Relaxed point defects in K2SrSnTe4 (P21212)

Each is one defect in a periodic cell, named by the atoms that it adds and removes. Nearby atoms may have rearranged, and its site needn't be the most stable one. Unless it was free, the lattice is the bulk crystal's, which may come from another functional.

K in place of one Te atom (K13Sn6Sr6Te23, charge +2, atomic moments summing to 0.5 μB), relaxed in r2SCAN+rVV10:
48
Lattice="8.0442 -8.3582 0 8.0442 0 -8.7115 8.0442 8.3582 8.7115" pbc="T T T"
Te 14.384 -5.404 -8.044
K 8.01 0.072 -7.128
Sn 16.101 -4.102 -6.321
Sr 12.059 -4.187 -6.019
Te 9.565 2.392 -4.877
Te 14.549 -2.424 -4.73
Te 13.569 -6.707 -4.095
Te 13.571 1.673 -3.758
Te 10.573 -1.915 -3.678
Sr 7.999 -0.024 -2.97
Sr 16.076 -0.128 -2.648
K 7.814 -4.281 -2.396
Sn 4.102 0.033 -2.307
Sn 12.042 -0.029 -2.207
K 12.424 -4.342 -2.055
K 16.095 4.18 -2.066
K 16.165 -4.286 -2.035
K 12.024 4.122 -1.581
Te 10.334 -6.829 -0.778
Te 5.934 -1.379 -0.72
Te 21.926 -1.378 -0.745
Te 18.265 1.362 -0.738
Te 10.111 1.192 -0.619
Te 13.7 -1.482 -0.542
K 10.103 -2.328 -0.104
Te 17.889 -2.775 0.675
Te 14.242 2.818 0.701
Te 17.922 5.631 0.666
Te 6.064 2.947 0.777
K 16.082 0.02 1.7
K 7.724 0.185 1.901
K 20.031 -0.079 1.991
K 3.881 -0.014 2.063
K 12.203 0.226 2.202
Sn 16.107 4.208 2.193
Sn 8.05 4.224 2.263
Sr 12.05 4.219 2.835
Sr 12.249 -4.25 3.17
Te 14.623 6.016 3.693
Te 17.573 2.436 3.774
Te 14.711 -2.343 3.89
Te 9.471 2.437 3.86
Te 10.597 -1.76 4.785
Te 13.555 1.824 4.908
Te 10.626 6.608 4.914
Sr 16.137 0.015 5.92
Sn 12.078 0.018 6.425
K 12.009 4.187 7.037

K in place of one Te atom (K13Sn6Sr6Te23, charge -2, atomic moments summing to 0.6 μB), relaxed in r2SCAN+rVV10:
48
Lattice="8.0442 -8.3582 0 8.0442 0 -8.7115 8.0442 8.3582 8.7115" pbc="T T T"
Te 14.203 -5.554 -7.925
K 7.902 -0.067 -6.82
Sn 16.269 -4.215 -6.426
Sr 12.136 -3.959 -6.022
Te 14.634 -2.3 -4.891
K 9.896 1.989 -4.286
Te 10.515 -1.587 -4.087
Te 13.367 2.215 -4.138
Te 14.346 -6.669 -3.866
Te 18.553 -1.8 -3.918
Sr 15.761 0.054 -2.873
Sn 12.22 -0.003 -2.281
Sr 8.057 -0.616 -2.224
Sn 4.179 0.12 -2.135
K 16.052 4.167 -2.14
K 7.917 -4.491 -1.995
K 11.997 -4.291 -1.96
K 15.997 -4.021 -1.981
K 12.129 4.244 -1.653
Te 10.166 1.509 -0.863
Te 18.131 1.243 -0.807
Te 21.931 -1.365 -0.665
Te 10.109 -6.934 -0.4
Te 5.663 -1.671 -0.422
Te 13.896 -1.642 -0.351
Te 9.712 -2.617 0.351
Te 6.298 2.752 0.615
Te 17.81 5.564 0.65
Te 18.027 -2.802 0.768
Te 14.26 2.796 0.778
K 8.062 0.01 1.711
K 16.145 -0.023 1.731
K 11.944 0.232 1.945
K 4.237 0.068 2.042
Sr 12.289 -3.63 2.19
K 20.157 0.105 2.217
Sn 8.075 4.178 2.247
Sn 16.144 4.138 2.333
Sr 12.053 4.185 2.935
Te 14.738 -2.319 3.854
Te 9.495 2.36 3.855
Te 17.742 2.39 3.877
Te 14.634 5.793 3.997
Te 13.568 1.659 4.885
Te 10.672 6.544 4.947
Sr 16.244 -0.058 6.026
Sn 12.026 -0.088 6.429
K 11.978 4.031 7.045

K in place of one Sr atom (K13Sn6Sr5Te24, charge -1), relaxed in r2SCAN+rVV10:
48
Lattice="8.0442 -8.3582 0 8.0442 0 -8.7115 8.0442 8.3582 8.7115" pbc="T T T"
Te 14.278 -5.517 -7.991
K 8.045 0.002 -6.891
Sr 12.086 -4.147 -5.876
Te 14.69 -2.391 -4.922
Te 9.557 2.454 -4.881
Te 13.468 -6.576 -3.833
Te 10.661 -1.783 -3.838
Te 18.667 -1.772 -3.832
Te 13.551 1.763 -3.827
Sr 16.083 -0.043 -2.846
K 8.03 -0.03 -2.68
Sn 4.003 0.01 -2.217
Sn 12.082 -0.014 -2.229
K 16.055 -4.307 -2.122
K 8.053 -4.061 -2.112
K 16.075 4.167 -2.093
K 12.051 -4.197 -1.699
K 12.092 4.203 -1.722
Te 10.167 -6.965 -0.703
Te 13.948 -1.417 -0.722
Te 21.968 -1.354 -0.69
Te 18.262 1.341 -0.729
Te 5.666 -1.448 -0.58
Te 10.392 1.444 -0.62
Te 9.934 -2.754 0.679
Te 17.903 -2.794 0.678
Te 6.179 2.816 0.719
Te 14.214 2.772 0.669
Te 17.895 5.546 0.712
K 8.038 0.009 1.581
K 16.09 0.002 1.681
K 3.959 0.045 2.106
K 12.106 -0.034 2.076
K 20.109 -0.002 2.092
Sn 8.121 -4.158 2.226
Sn 8.045 4.18 2.235
Sn 16.039 4.161 2.215
Sr 12.085 -4.158 2.813
Sr 12.04 4.135 2.759
Te 14.644 -2.396 3.823
Te 9.489 2.4 3.826
Te 17.532 2.424 3.806
Te 14.556 5.898 3.786
Te 13.532 1.772 4.871
Te 10.585 6.587 4.889
Sr 16.105 0.019 5.891
Sn 12.088 -0.007 6.457
K 12.029 4.142 7.01

K in place of one Sn atom (K13Sn5Sr6Te24, charge -3), relaxed in r2SCAN+rVV10:
48
Lattice="8.0442 -8.3582 0 8.0442 0 -8.7115 8.0442 8.3582 8.7115" pbc="T T T"
Te 13.812 -5.785 -8.221
K 7.936 0.142 -6.984
K 16.084 -4.248 -6.567
K 12.058 0.003 -6.423
Sr 12.161 -4.132 -5.96
Te 14.395 -2.147 -4.797
Te 9.717 2.118 -4.674
Te 13.585 -6.635 -3.887
Te 10.577 -1.88 -3.699
Te 13.57 1.911 -3.67
Sr 16.002 -0.065 -2.988
Sr 8.172 0.044 -2.732
K 16.107 -4.143 -2.274
Sn 4.045 0.032 -2.25
Sn 12.1 -0.025 -2.208
K 16.03 4.145 -2.095
K 8.092 -4.123 -1.877
K 12.268 -4.132 -1.712
K 11.935 4.179 -1.736
Te 18.092 1.309 -0.825
Te 10.253 -6.941 -0.701
Te 21.907 -1.467 -0.744
Te 5.817 -1.395 -0.685
Te 14.067 -1.293 -0.679
Te 10.321 1.413 -0.586
Te 10.315 -2.664 0.557
Te 17.917 -2.765 0.711
Te 6.275 2.706 0.707
Te 14.229 2.875 0.745
Te 17.864 5.639 0.71
K 8.185 -0.184 1.667
K 16.081 0.049 1.729
K 12.122 -0.105 2.03
K 20.048 0.059 2.008
Sn 8.043 4.163 2.222
Sn 16.079 4.241 2.281
Sr 11.985 -4.277 2.789
Sr 12.061 4.203 2.821
Te 14.617 -2.435 3.802
Te 9.524 2.436 3.829
Te 17.556 2.47 3.854
Te 14.612 5.979 3.881
Te 10.603 -1.763 4.814
Te 13.498 1.72 4.808
Te 10.559 6.641 4.875
Sr 16.053 0.047 5.966
Sn 12.027 -0.003 6.465
K 11.954 4.141 6.975

K in place of one Sn atom (K13Sn5Sr6Te24, charge -2, atomic moments summing to 0.6 μB), relaxed in r2SCAN+rVV10:
48
Lattice="8.0442 -8.3582 0 8.0442 0 -8.7115 8.0442 8.3582 8.7115" pbc="T T T"
Te 13.84 -5.776 -8.215
K 7.938 0.121 -6.991
K 12.039 0.002 -6.474
Sr 12.141 -4.154 -5.965
Te 14.39 -2.139 -4.809
Te 9.736 2.136 -4.696
Te 13.585 -6.633 -3.896
Te 18.637 -1.781 -3.88
Te 10.62 -1.904 -3.675
Te 13.587 1.897 -3.678
Sr 16.025 -0.059 -2.943
Sr 8.159 0.026 -2.778
K 16.102 -4.165 -2.258
Sn 4.047 0.038 -2.254
Sn 12.117 -0.017 -2.225
K 16.04 4.155 -2.083
K 8.043 -4.149 -1.928
K 12.25 -4.202 -1.726
K 11.952 4.159 -1.708
Te 18.125 1.321 -0.805
Te 10.248 -6.95 -0.691
Te 21.895 -1.455 -0.743
Te 5.83 -1.378 -0.69
Te 14.007 -1.356 -0.677
Te 10.308 1.358 -0.603
Te 10.298 -2.596 0.522
Te 17.911 -2.777 0.701
Te 6.255 2.728 0.714
Te 14.225 2.866 0.748
Te 17.867 5.636 0.723
K 8.139 -0.12 1.685
K 16.081 0.041 1.722
K 20.05 0.047 2.018
K 8.059 -4.22 2.126
K 12.14 -0.054 2.08
Sn 8.047 4.166 2.227
Sn 16.076 4.234 2.281
Sr 12.031 -4.265 2.809
Sr 12.059 4.215 2.829
Te 14.62 -2.425 3.802
Te 9.523 2.431 3.83
Te 17.55 2.466 3.856
Te 14.616 5.983 3.876
Te 13.502 1.744 4.834
Te 10.56 6.649 4.883
Sr 16.052 0.045 5.964
Sn 12.029 -0.001 6.456
K 11.96 4.167 6.979

Sr in place of one Te atom (K12Sn6Sr7Te23, charge +2), relaxed in r2SCAN+rVV10:
48
Lattice="8.0442 -8.3582 0 8.0442 0 -8.7115 8.0442 8.3582 8.7115" pbc="T T T"
K 7.988 0.15 -7.178
K 11.9 0.01 -6.615
Sr 12.15 -4.198 -6.054
Te 9.559 2.408 -4.901
Te 14.601 -2.46 -4.716
Te 13.593 -6.746 -4.224
Te 13.568 1.675 -3.727
Te 10.542 -2.003 -3.558
Sr 8.024 0.036 -3.085
Sr 16.052 -0.187 -2.634
K 7.736 -4.307 -2.433
Sn 4.188 0.038 -2.342
K 12.544 -4.421 -2.152
Sn 12.033 -0.007 -2.199
K 16.211 -4.305 -2.093
K 16.131 4.203 -2.041
K 12.04 4.138 -1.578
Te 10.424 -6.814 -0.801
Te 6.06 -1.382 -0.756
Te 21.936 -1.369 -0.756
Te 18.215 1.375 -0.746
Te 10.059 1.145 -0.562
Te 13.482 -1.584 -0.426
Sr 10.077 -2.14 -0.255
Te 6.413 -5.31 0.679
Te 17.871 -2.78 0.655
Te 14.253 2.815 0.706
Te 17.946 5.67 0.696
Te 6.039 2.973 0.792
K 16.066 0.01 1.719
K 20.014 -0.074 1.934
K 7.624 0.203 1.985
Sn 8.309 -3.892 2.222
Sn 16.129 4.217 2.191
K 12.185 0.277 2.3
Sn 8.037 4.239 2.271
Sr 12.051 4.237 2.851
Sr 12.173 -4.205 3.144
Te 14.633 6.043 3.647
Te 17.601 2.457 3.773
Te 14.707 -2.353 3.926
Te 9.455 2.445 3.861
Te 10.603 -1.733 4.817
Te 13.552 1.84 4.928
Te 10.662 6.595 4.949
Sr 16.169 0.038 5.928
Sn 12.07 0.042 6.451
K 12.047 4.188 7.098

Sr in place of one Te atom (K12Sn6Sr7Te23, charge +4), relaxed in r2SCAN+rVV10:
48
Lattice="8.0442 -8.3582 0 8.0442 0 -8.7115 8.0442 8.3582 8.7115" pbc="T T T"
K 7.963 0.338 -7.335
Sr 11.981 -4.007 -6.139
Sn 15.555 -4.667 -5.419
Te 9.823 2.407 -4.749
Te 13.651 -6.642 -4.631
Te 14.492 -2.37 -4.387
Te 13.476 1.525 -3.674
Te 10.497 -2.054 -3.544
Sr 7.991 -0.009 -3.197
K 7.819 -4.321 -2.774
Sr 16.138 -0.05 -2.484
Sn 4.162 0.028 -2.298
K 12.657 -4.468 -2.175
Sn 11.958 -0.125 -2.059
K 16.12 4.192 -2.032
K 16.271 -4.306 -1.781
K 12.042 4.146 -1.603
Te 10.41 -6.69 -0.9
Te 21.985 -1.31 -0.812
Te 6.083 -1.387 -0.749
Te 18.369 1.414 -0.696
Te 9.881 0.984 -0.557
Sr 9.817 -2.381 -0.262
Te 13.277 -1.741 -0.218
Te 17.915 5.789 0.55
Te 6.913 -4.28 0.599
Te 14.267 2.76 0.598
Te 17.908 -2.798 0.73
Te 6.14 2.835 0.867
K 15.981 -0.048 1.679
K 19.986 -0.202 1.824
K 3.875 0.088 2.005
Sn 16.139 4.226 2.022
K 7.709 0.1 2.168
K 12.049 0.319 2.277
Sn 8.109 4.175 2.345
Sr 12.122 4.172 2.794
Sr 12.359 -4.096 3.112
Te 17.634 2.42 3.544
Te 14.65 6.086 3.458
Te 14.815 -2.374 3.982
Te 9.529 2.443 3.974
Te 10.553 -1.744 4.802
Te 10.747 6.722 4.814
Te 13.59 1.819 4.853
Sr 16.201 0.043 5.836
Sn 12.101 0.045 6.387
K 12.013 4.191 6.946

Sr in place of one Te atom (K12Sn6Sr7Te23, charge -2), relaxed in r2SCAN+rVV10:
48
Lattice="8.0442 -8.3582 0 8.0442 0 -8.7115 8.0442 8.3582 8.7115" pbc="T T T"
Te 9.975 -2.72 -7.962
Te 14.185 -5.558 -7.83
K 8.031 0.126 -7.151
Sr 12.082 -4.251 -5.75
Te 9.621 2.342 -4.843
Te 14.609 -2.485 -4.706
Te 13.504 -6.823 -3.907
Te 13.953 2.177 -3.738
Te 10.306 -2.429 -3.524
Sr 8.084 -0.057 -3.02
Sr 15.892 -0.133 -2.684
Sn 11.876 0.167 -2.679
K 7.754 -4.454 -2.419
K 16.152 -4.414 -2.1
K 12.529 -4.385 -1.956
Sn 4.128 -0.021 -1.804
K 11.956 4.063 -1.627
Te 21.91 -1.387 -0.805
Te 18.214 1.398 -0.84
Te 10.042 -6.47 -0.715
Te 13.436 -1.367 -0.649
Te 6.803 -1.747 -0.52
Te 10.051 1.162 -0.54
Sr 10.02 -2.145 -0.347
Te 17.889 -2.752 0.606
Te 14.24 2.94 0.667
Te 6.103 2.911 0.774
K 15.964 -0.001 1.466
K 20.032 0.015 2.02
K 7.742 0.214 2.047
Sn 8.193 -3.991 2.085
K 3.907 0.055 2.139
K 12.165 0.328 2.128
Sn 16.128 4.227 2.226
Sn 8.063 4.242 2.262
Sr 12.025 4.345 2.829
Sr 12.223 -4.237 3.114
Te 17.514 2.231 3.606
Te 14.695 -2.204 3.748
Te 14.607 6.057 3.668
Te 9.599 2.472 3.787
Te 10.556 -1.713 4.752
Te 13.528 1.819 4.862
Te 10.662 6.596 5.005
Sr 16.22 0.058 5.888
Sn 12.049 0.024 6.382
K 8.184 4.302 6.562
K 12.232 4.311 7.185

Sr in place of one Te atom (K12Sn6Sr7Te23, charge -4), relaxed in r2SCAN+rVV10:
48
Lattice="8.0442 -8.3582 0 8.0442 0 -8.7115 8.0442 8.3582 8.7115" pbc="T T T"
Te 13.902 -5.659 -7.799
Te 9.999 -2.681 -7.818
K 7.983 0.159 -7.109
K 12.045 -0.012 -6.539
Sr 11.996 -4.296 -5.631
Te 9.641 2.237 -4.83
Te 14.481 -2.503 -4.691
Te 13.483 -6.874 -3.791
Te 14.012 2.148 -3.735
Te 10.25 -2.508 -3.26
Sr 8.128 -0.069 -2.903
Sr 16.144 -0.14 -2.923
Sn 11.947 0.109 -2.736
K 7.718 -4.471 -2.201
K 16.141 -4.431 -2.167
K 12.504 -4.393 -1.847
Sn 4.052 -0.111 -1.772
K 12.081 4.166 -1.667
Te 13.647 -1.314 -0.769
Te 18.126 1.398 -0.838
Te 10.054 -6.586 -0.662
Te 22.007 -1.358 -0.747
Te 10.195 1.279 -0.6
Te 6.842 -1.74 -0.338
Sr 10.115 -1.966 -0.017
Te 17.949 -2.742 0.602
Te 6.208 2.908 0.743
Te 14.271 3.033 0.7
K 16.01 0.028 1.422
Sn 7.981 -3.997 2.002
K 19.999 0.014 1.954
K 12.423 0.466 2.031
K 7.817 0.306 2.088
Sn 8.107 4.287 2.286
Sn 16.126 4.261 2.333
Sr 12.109 4.371 2.899
Sr 12.213 -4.344 3.029
Te 10.321 -1.761 3.308
Te 14.631 -2.205 3.714
Te 17.456 2.202 3.68
Te 9.659 2.551 3.834
Te 14.636 6.126 3.775
Te 13.473 1.915 4.957
Te 10.569 6.613 4.999
Sr 16.075 0.072 5.902
Sn 11.903 -0.208 6.227
K 8.163 4.323 6.662
K 12.089 4.234 7.224

Sr in place of one Te atom (K12Sn6Sr7Te23, charge +3, atomic moments summing to 0.5 μB), relaxed in r2SCAN+rVV10:
48
Lattice="8.0442 -8.3582 0 8.0442 0 -8.7115 8.0442 8.3582 8.7115" pbc="T T T"
K 8.041 0.133 -7.188
Sr 12.105 -4.205 -6.049
Te 9.585 2.438 -4.928
Te 14.552 -2.437 -4.688
Te 13.593 -6.739 -4.22
Te 13.566 1.666 -3.729
Te 10.553 -2.004 -3.562
Sr 8.013 0.011 -3.116
Sr 16.055 -0.161 -2.596
K 7.748 -4.289 -2.494
Sn 4.184 0.015 -2.355
Sn 12.033 -0.004 -2.194
K 12.547 -4.427 -2.133
K 16.203 -4.318 -2.055
K 16.136 4.194 -2.035
K 12.036 4.154 -1.575
Te 10.441 -6.822 -0.81
Te 6.082 -1.393 -0.76
Te 21.935 -1.319 -0.741
Te 18.245 1.362 -0.721
Te 10.029 1.139 -0.595
Te 13.467 -1.583 -0.413
Sr 10.066 -2.143 -0.26
Te 6.444 -5.291 0.643
Te 17.861 -2.781 0.671
Te 14.252 2.82 0.683
Te 17.962 5.664 0.68
Te 6.048 2.976 0.803
K 16.044 0.011 1.725
K 19.972 -0.114 1.978
K 7.633 0.22 1.998
K 3.892 0.009 2.066
Sn 16.131 4.216 2.166
Sn 8.2 -3.926 2.334
K 12.171 0.294 2.291
Sn 8.046 4.23 2.295
Sr 12.053 4.228 2.842
Sr 12.243 -4.196 3.174
Te 14.633 6.05 3.609
Te 17.593 2.451 3.758
Te 14.729 -2.339 3.946
Te 9.464 2.438 3.887
Te 10.587 -1.734 4.805
Te 13.564 1.842 4.916
Te 10.661 6.583 4.942
Sr 16.184 0.038 5.917
Sn 12.071 0.054 6.425
K 12.024 4.184 7.065

Sr in place of one Te atom (K12Sn6Sr7Te23, charge +1, atomic moments summing to 0.6 μB), relaxed in r2SCAN+rVV10:
48
Lattice="8.0442 -8.3582 0 8.0442 0 -8.7115 8.0442 8.3582 8.7115" pbc="T T T"
Te 14.435 -5.271 -7.992
K 7.989 0.177 -7.178
K 11.937 0.027 -6.553
Sr 12.101 -4.188 -5.979
Te 9.59 2.42 -4.887
Te 14.59 -2.473 -4.677
Te 13.601 -6.744 -4.2
Te 13.768 1.892 -3.793
Te 10.423 -2.194 -3.511
Sr 8.052 0.007 -3.065
Sr 15.982 -0.175 -2.612
K 7.756 -4.333 -2.45
Sn 4.195 0.032 -2.325
Sn 11.972 0.091 -2.339
K 12.588 -4.396 -2.093
K 16.12 4.2 -2.07
K 16.225 -4.332 -2.045
K 12.011 4.09 -1.605
Te 10.415 -6.819 -0.806
Te 21.933 -1.373 -0.757
Te 6.032 -1.405 -0.741
Te 18.209 1.362 -0.75
Te 13.456 -1.497 -0.452
Te 9.937 1.132 -0.494
Sr 10.12 -2.099 -0.261
Te 17.901 -2.782 0.66
Te 14.252 2.819 0.688
Te 17.945 5.666 0.701
Te 6.09 2.93 0.774
K 16.014 -0.027 1.647
K 20.001 -0.064 1.942
K 7.649 0.192 2.043
Sn 8.318 -3.871 2.246
Sn 16.121 4.209 2.188
K 12.131 0.297 2.27
Sn 8.067 4.211 2.268
Sr 12.07 4.242 2.823
Sr 12.231 -4.197 3.113
Te 14.62 6.047 3.629
Te 17.569 2.368 3.709
Te 14.739 -2.328 3.887
Te 9.532 2.462 3.869
Te 10.585 -1.736 4.826
Te 13.551 1.821 4.925
Te 10.675 6.592 4.95
Sr 16.17 0.016 5.904
Sn 12.058 0.027 6.445
K 12.04 4.173 7.102

Sr in place of one Te atom (K12Sn6Sr7Te23, charge -1, atomic moments summing to 0.6 μB), relaxed in r2SCAN+rVV10:
48
Lattice="8.0442 -8.3582 0 8.0442 0 -8.7115 8.0442 8.3582 8.7115" pbc="T T T"
Te 14.231 -5.572 -7.887
K 8.048 0.111 -7.144
Sr 12.14 -4.232 -5.847
Te 9.618 2.288 -4.832
Te 14.648 -2.53 -4.703
Te 13.472 -6.791 -3.946
Te 13.834 1.922 -3.816
Te 10.45 -2.153 -3.599
Sr 8.007 -0.018 -3.002
Sr 15.95 -0.245 -2.612
K 7.782 -4.41 -2.422
Sn 11.964 0.13 -2.437
K 16.152 -4.437 -2.121
K 12.512 -4.355 -2.015
Sn 4.085 0.008 -1.865
K 11.988 4.089 -1.663
Te 21.905 -1.385 -0.804
Te 18.214 1.398 -0.831
Te 10.064 -6.437 -0.735
Te 6.835 -1.746 -0.497
Te 13.48 -1.429 -0.522
Te 10.058 1.191 -0.527
Sr 10.004 -2.143 -0.325
Te 17.852 -2.736 0.578
Te 6.107 2.883 0.736
Te 14.224 2.916 0.682
Te 18.001 5.641 0.71
K 16.002 0.021 1.605
K 3.92 0.04 2.026
K 20.049 0.026 2.001
Sn 8.23 -4.042 2.095
K 7.734 0.186 2.103
K 12.151 0.326 2.192
Sn 16.123 4.239 2.204
Sn 8.036 4.251 2.226
Sr 11.996 4.364 2.832
Sr 12.15 -4.28 3.031
Te 17.554 2.347 3.668
Te 14.611 6.053 3.674
Te 14.628 -2.303 3.79
Te 9.537 2.511 3.813
Te 10.574 -1.715 4.742
Te 13.526 1.852 4.868
Te 10.61 6.631 4.96
Sr 16.192 0.083 5.912
Sn 12.057 0.038 6.38
K 8.14 4.26 6.57
K 12.233 4.352 7.154

Sr in place of one K atom (K11Sn6Sr7Te24, charge +1), relaxed in r2SCAN+rVV10:
48
Lattice="8.0442 -8.3582 0 8.0442 0 -8.7115 8.0442 8.3582 8.7115" pbc="T T T"
Te 14.255 -5.629 -7.986
Sr 8.061 0.007 -7.154
Sn 16.101 -4.191 -6.489
Sr 12.078 -4.166 -5.887
Te 9.471 2.262 -4.997
Te 14.661 -2.451 -4.875
Te 10.606 -1.728 -3.853
Te 13.503 -6.644 -3.802
Te 18.686 -1.759 -3.793
Te 13.549 1.793 -3.817
Sr 16.093 -0.016 -2.813
Sr 8.052 -0.016 -2.739
Sn 4.025 -0.079 -2.221
Sn 12.078 0.021 -2.247
K 8 -4.161 -2.124
K 16.118 -4.224 -2.099
K 16.079 4.177 -2.111
K 12.046 -4.197 -1.699
K 12.097 4.198 -1.656
Te 10.18 -7.027 -0.724
Te 5.861 -1.448 -0.669
Te 13.89 -1.39 -0.718
Te 21.991 -1.331 -0.691
Te 10.242 1.404 -0.711
Te 18.251 1.393 -0.698
Te 9.881 -2.818 0.691
Te 17.922 -2.778 0.703
Te 6.202 2.824 0.709
Te 14.25 2.846 0.72
Te 17.909 5.646 0.706
K 8.074 0.009 1.694
K 16.051 0.007 1.67
K 4.152 0.021 2.088
K 12.063 -0.004 2.067
K 19.98 -0.001 2.101
Sn 8.061 4.183 2.246
Sn 16.094 4.212 2.234
Sr 12.072 -4.196 2.836
Sr 12.072 4.21 2.821
Te 14.667 6.129 3.699
Te 14.627 -2.403 3.811
Te 9.522 2.421 3.836
Te 17.544 2.464 3.839
Te 13.546 1.806 4.871
Te 10.596 6.544 4.898
Sr 16.083 -0.018 5.799
Sn 12.079 0.058 6.481
K 12.029 4.15 7.039

Sn in place of one Te atom (K12Sn7Sr6Te23, charge -2), loosely relaxed in r2SCAN+rVV10:
48
Lattice="8.0442 -8.3582 0 8.0442 0 -8.7115 8.0442 8.3582 8.7115" pbc="T T T"
Te 14.098 -5.749 -7.881
K 8.047 -0.032 -7.032
Sn 16.002 -4.283 -6.442
Sr 12.094 -4.327 -5.77
Te 9.516 2.336 -4.788
Te 14.518 -2.544 -4.739
Te 13.611 1.74 -3.861
Te 10.599 -1.801 -3.808
Te 13.445 -6.693 -3.674
Sr 16.265 -0.133 -2.959
Sr 8.067 -0.012 -2.821
Sn 12.128 -0.039 -2.287
K 7.935 -4.429 -2.121
K 15.972 -4.342 -2.131
K 16.121 4.283 -2.004
Sn 4.092 -0.2 -1.88
K 12.047 4.226 -1.788
K 12.018 -4.186 -1.713
Te 14.013 -1.388 -0.784
Te 18.213 1.377 -0.786
Te 10.094 -6.892 -0.651
Te 21.922 -1.369 -0.71
Te 10.32 1.327 -0.689
Te 6.962 -1.687 -0.276
Te 17.89 -2.766 0.637
Sn 9.593 -2.53 0.685
Te 6.155 2.901 0.672
Te 14.229 2.98 0.725
Te 18.014 5.548 0.802
K 16.119 0.076 1.616
K 12.45 0.271 1.918
K 4.067 -0.135 2.014
K 7.9 0.4 2.03
K 20.074 -0.009 2.075
Sn 16.129 4.196 2.319
Sn 7.997 4.299 2.252
Sr 11.977 -4.288 2.742
Sr 12.067 4.296 2.927
Te 10.268 -1.613 3.48
Te 14.474 -2.33 3.762
Te 17.534 2.342 3.854
Te 9.474 2.644 3.94
Te 14.677 6.004 3.888
Te 13.495 1.861 4.928
Te 10.545 6.595 4.952
Sr 16.037 0.001 5.925
Sn 11.904 -0.209 6.225
K 12.146 4.198 7.155

Sn in place of one Te atom (K12Sn7Sr6Te23, charge -1, atomic moments summing to 0.5 μB), relaxed in r2SCAN+rVV10:
48
Lattice="8.0442 -8.3582 0 8.0442 0 -8.7115 8.0442 8.3582 8.7115" pbc="T T T"
Te 14.145 -5.678 -7.911
K 8.043 -0.001 -7.059
Sr 12.158 -4.244 -5.795
Te 9.529 2.388 -4.851
Te 14.65 -2.465 -4.789
Te 10.621 -1.802 -3.864
Te 13.541 1.747 -3.84
Te 13.459 -6.665 -3.735
Sr 8.069 -0.003 -2.932
Sr 16.054 -0.072 -2.755
Sn 12.067 -0.038 -2.265
K 7.999 -4.428 -2.234
K 15.975 -4.323 -2.122
K 16.123 4.248 -2.095
Sn 4.099 -0.169 -1.935
K 11.97 4.149 -1.782
K 12.027 -4.234 -1.743
Te 21.886 -1.418 -0.758
Te 18.269 1.409 -0.782
Te 10.081 -6.897 -0.706
Te 13.858 -1.424 -0.672
Te 10.22 1.305 -0.7
Te 6.927 -1.714 -0.447
Sn 9.591 -2.447 0.404
Te 17.852 -2.794 0.62
Te 6.099 2.833 0.737
Te 14.218 2.889 0.695
Te 17.983 5.556 0.727
K 16.073 0.019 1.651
K 4.022 -0.042 2.013
K 7.93 0.211 2.039
K 20.098 0.027 2.119
K 12.113 0.121 2.058
Sn 8.065 -4.191 2.169
Sn 7.995 4.225 2.233
Sn 16.121 4.18 2.243
Sr 11.936 -4.142 2.753
Sr 12.014 4.29 2.83
Te 14.527 -2.384 3.778
Te 17.572 2.355 3.769
Te 14.644 5.963 3.804
Te 9.486 2.527 3.877
Te 10.582 -1.689 4.761
Te 13.545 1.816 4.846
Te 10.575 6.577 4.887
Sr 16.129 -0.027 5.877
Sn 12.076 0.035 6.402
K 12.251 4.335 7.114

Sn in place of one K atom (K11Sn7Sr6Te24, charge +3), relaxed in r2SCAN+rVV10:
48
Lattice="8.0442 -8.3582 0 8.0442 0 -8.7115 8.0442 8.3582 8.7115" pbc="T T T"
Te 9.774 -2.492 -7.976
Te 14.326 -5.811 -7.946
Sn 8.047 0.001 -7.491
Sn 16.155 -4.325 -6.453
Sr 12.102 -4.119 -5.899
Te 9.412 1.807 -5.251
Te 14.746 -2.609 -4.796
Te 10.587 -1.692 -3.876
Te 13.554 1.821 -3.823
Te 13.413 -6.66 -3.699
Te 18.751 -1.735 -3.738
Sr 16.113 0.004 -2.803
Sr 8.005 -0.028 -2.689
Sn 12.056 0.069 -2.268
Sn 3.958 -0.169 -2.189
K 16.085 4.186 -2.172
K 7.953 -4.138 -2.11
K 16.115 -4.221 -1.985
K 12.033 -4.155 -1.677
K 12.116 4.207 -1.602
Te 13.862 -1.361 -0.756
Te 10.033 -7.042 -0.733
Te 22.156 -1.276 -0.75
Te 10.21 1.418 -0.716
Te 18.282 1.44 -0.673
Te 5.804 -1.529 -0.628
Te 9.866 -2.877 0.725
Te 17.91 -2.742 0.708
Te 6.195 2.795 0.7
Te 14.285 2.902 0.701
K 16.035 0.043 1.624
K 8.057 -0.039 1.727
K 12.052 -0.004 2.045
K 19.971 0.014 2.091
K 4.187 0.052 2.086
Sn 8.057 4.172 2.228
Sn 16.043 4.321 2.232
Sr 12.078 -4.246 2.85
Sr 12.059 4.239 2.776
Te 14.689 6.482 3.441
Te 14.6 -2.395 3.757
Te 9.533 2.419 3.809
Te 17.536 2.612 3.829
Te 13.557 1.882 4.816
Te 10.575 6.515 4.852
Sr 16.09 0.027 5.616
Sn 12.121 0.156 6.475
K 11.981 4.152 6.997
